Relaxed structures from a DFT study of a free-standing 2.27 nm thick (110) film of WSi2 (I4/mmm); 10 atomic layers

They can include metastable forms, forms that only their symmetry keeps from distorting, and reference structures, such as a clean host or a free molecule. Many lattices were held, and may come from another functional.

A film (20 Si and 10 W atoms), relaxed in r2SCAN:
30
Lattice="4.5148 0 0 2.227 3.9273 0 0 0 35.5" pbc="T T F"
Si 1.089 0.634 7.496
Si 5.653 3.293 7.496
W 3.371 1.964 7.647
W 0 0 9.829
Si 2.254 1.313 9.776
Si 4.488 2.614 9.776
Si 1.121 0.653 12.064
W 3.371 1.964 12.08
Si 5.621 3.274 12.064
W 0 0 14.344
Si 2.254 1.313 14.338
Si 4.488 2.614 14.338
Si 1.116 0.65 16.613
W 3.371 1.964 16.614
Si 5.626 3.277 16.613
W 0 0 18.886
Si 2.255 1.314 18.887
Si 4.487 2.614 18.887
Si 1.117 0.651 21.162
W 3.371 1.964 21.156
Si 5.625 3.277 21.162
W 0 0 23.42
Si 2.25 1.311 23.436
Si 4.492 2.617 23.436
Si 1.117 0.651 25.724
W 3.371 1.964 25.671
Si 5.625 3.277 25.724
W 0 0 27.853
Si 2.282 1.329 28.004
Si 4.46 2.598 28.004
